Relaxed structures: antimonene on WSi2N4

In the stack, the two sheets are strained by up to about 3% to share a cell.

The stack (N52Sb14Si26W13), relaxed in r2SCAN+rVV10:
105
Lattice="10.6066 0 0 -5.3033 9.1856 0 0 0 26.2583" pbc="T T F"
N 1.632 0.471 7.026
N 9.383 1.178 7.026
N 6.527 1.885 7.026
N 3.672 2.591 7.026
N 0.817 3.298 7.026
N -2.039 4.005 7.027
N 5.711 4.71 7.026
N 2.855 5.417 7.027
N 0 6.124 7.027
N -2.856 6.829 7.026
N 4.895 7.536 7.026
N 2.039 8.244 7.026
N -0.816 8.949 7.027
Si 6.119 0.236 7.502
Si 3.264 0.942 7.502
Si 0.408 1.649 7.501
Si 8.159 2.356 7.502
Si 5.303 3.062 7.503
Si 2.448 3.768 7.502
Si -0.407 4.475 7.503
Si 7.343 5.181 7.502
Si 4.487 5.888 7.502
Si 1.631 6.595 7.503
Si -1.224 7.301 7.503
Si -4.079 8.008 7.501
Si 3.671 8.715 7.501
N 6.119 0.236 9.242
N 3.264 0.942 9.241
N 0.409 1.649 9.241
N 8.159 2.356 9.241
N 5.303 3.062 9.242
N 2.448 3.768 9.242
N -0.407 4.476 9.242
N 7.342 5.181 9.242
N 4.487 5.888 9.241
N 1.631 6.595 9.242
N -1.224 7.3 9.242
N -4.08 8.007 9.241
N 3.671 8.715 9.241
W 0 0 10.484
W 7.751 0.707 10.485
W 4.896 1.413 10.485
W 2.04 2.119 10.485
W -0.815 2.827 10.484
W 6.935 3.534 10.485
W 4.079 4.239 10.485
W 1.225 4.946 10.485
W -1.632 5.652 10.486
W 6.119 6.359 10.485
W 3.263 7.066 10.484
W 0.407 7.773 10.486
W -2.448 8.478 10.484
N 6.119 0.236 11.731
N 3.264 0.94 11.729
N 0.407 1.649 11.729
N 8.161 2.357 11.729
N 5.303 3.062 11.727
N 2.449 3.769 11.731
N -0.407 4.474 11.728
N 7.342 5.181 11.732
N 4.486 5.888 11.729
N 1.632 6.596 11.73
N -1.225 7.301 11.729
N -4.078 8.008 11.728
N 3.671 8.714 11.729
Si 6.119 0.237 13.469
Si 3.264 0.941 13.467
Si 0.408 1.65 13.468
Si 8.16 2.356 13.466
Si 5.303 3.062 13.464
Si 2.45 3.769 13.469
Si -0.407 4.475 13.466
Si 7.342 5.181 13.472
Si 4.487 5.888 13.466
Si 1.631 6.596 13.468
Si -1.224 7.301 13.467
Si -4.079 8.008 13.466
Si 3.671 8.714 13.467
N 1.63 0.472 13.94
N 9.382 1.176 13.942
N 6.528 1.888 13.937
N 3.673 2.588 13.94
N 0.818 3.299 13.944
N -2.038 4.004 13.945
N 5.708 4.71 13.943
N 2.855 5.419 13.945
N -0.001 6.123 13.933
N -2.856 6.83 13.945
N 4.898 7.537 13.935
N 2.039 8.244 13.946
N -0.815 8.949 13.945
Sb 6.37 1.039 17.614
Sb -0.447 2.359 17.611
Sb 3.338 3.671 17.612
Sb 7.129 4.983 17.611
Sb 0.313 6.296 17.618
Sb 4.091 7.607 17.615
Sb -2.72 8.916 17.612
Sb 0.31 0.17 19.268
Sb 4.097 1.483 19.269
Sb 7.885 2.794 19.267
Sb 1.068 4.106 19.273
Sb 4.856 5.42 19.269
Sb -1.963 6.731 19.272
Sb 1.825 8.044 19.278
